Relaxed crystal structures

LaRhSi (P4/nmm), relaxed in PBE:
{"group": "P4/nmm", "origin": 2, "cell": {"a": 4.119, "c": 7.582}, "sites": [["La", "2c", 0.25, 0.25, 0.6785], ["Rh", "2a", 0.75, 0.25, 0], ["Si", "2c", 0.25, 0.25, 0.1753]]}

BaRu2As2 (I4/mmm), relaxed in PBE:
{"group": "I4/mmm", "cell": {"a": 4.194, "c": 12.333}, "sites": [["Ba", "2a", 0, 0, 0], ["Ru", "4d", 0, 0.5, 0.25], ["As", "4e", 0, 0, 0.3506]]}

CsLaRu4As4 (P4/mmm), relaxed in PBE:
{"group": "P4/mmm", "cell": {"a": 4.203, "c": 12.619}, "sites": [["La", "1a", 0, 0, 0], ["Cs", "1d", 0.5, 0.5, 0.5], ["Ru", "4i", 0, 0.5, 0.2123], ["As", "2h", 0.5, 0.5, 0.1187], ["As", "2g", 0, 0, 0.313]]}

BaRu2Ge2 (Fddd), relaxed in PBE:
{"group": "Fddd", "origin": 2, "cell": {"a": 6.446, "b": 10.626, "c": 12.818}, "sites": [["Ba", "8a", 0.125, 0.125, 0.125], ["Ru", "16g", 0.125, 0.125, 0.5023], ["Ge", "16f", 0.125, 0.4478, 0.125]]}

CsYRu4As4 (P4/mmm), relaxed in PBE:
{"group": "P4/mmm", "cell": {"a": 4.204, "c": 12.188}, "sites": [["Y", "1a", 0, 0, 0], ["Cs", "1d", 0.5, 0.5, 0.5], ["Ru", "4i", 0, 0.5, 0.2018], ["As", "2h", 0.5, 0.5, 0.1073], ["As", "2g", 0, 0, 0.3072]]}

CsLaRu4Ge4 (P4/mmm), relaxed in PBE:
{"group": "P4/mmm", "cell": {"a": 4.326, "c": 12.151}, "sites": [["La", "1a", 0, 0, 0], ["Cs", "1d", 0.5, 0.5, 0.5], ["Ru", "4i", 0, 0.5, 0.2068], ["Ge", "2h", 0.5, 0.5, 0.1135], ["Ge", "2g", 0, 0, 0.299]]}

RbLaRu4As4 (P4/mmm), relaxed in PBE:
{"group": "P4/mmm", "cell": {"a": 4.202, "c": 12.169}, "sites": [["La", "1a", 0, 0, 0], ["Rb", "1d", 0.5, 0.5, 0.5], ["Ru", "4i", 0, 0.5, 0.2198], ["As", "2h", 0.5, 0.5, 0.1227], ["As", "2g", 0, 0, 0.3243]]}

CsThRu4As4 (P4/mmm), relaxed in PBE:
{"group": "P4/mmm", "cell": {"a": 4.222, "c": 12.302}, "sites": [["Th", "1a", 0, 0, 0], ["Cs", "1d", 0.5, 0.5, 0.5], ["Ru", "4i", 0, 0.5, 0.2038], ["As", "2h", 0.5, 0.5, 0.1108], ["As", "2g", 0, 0, 0.3108]]}
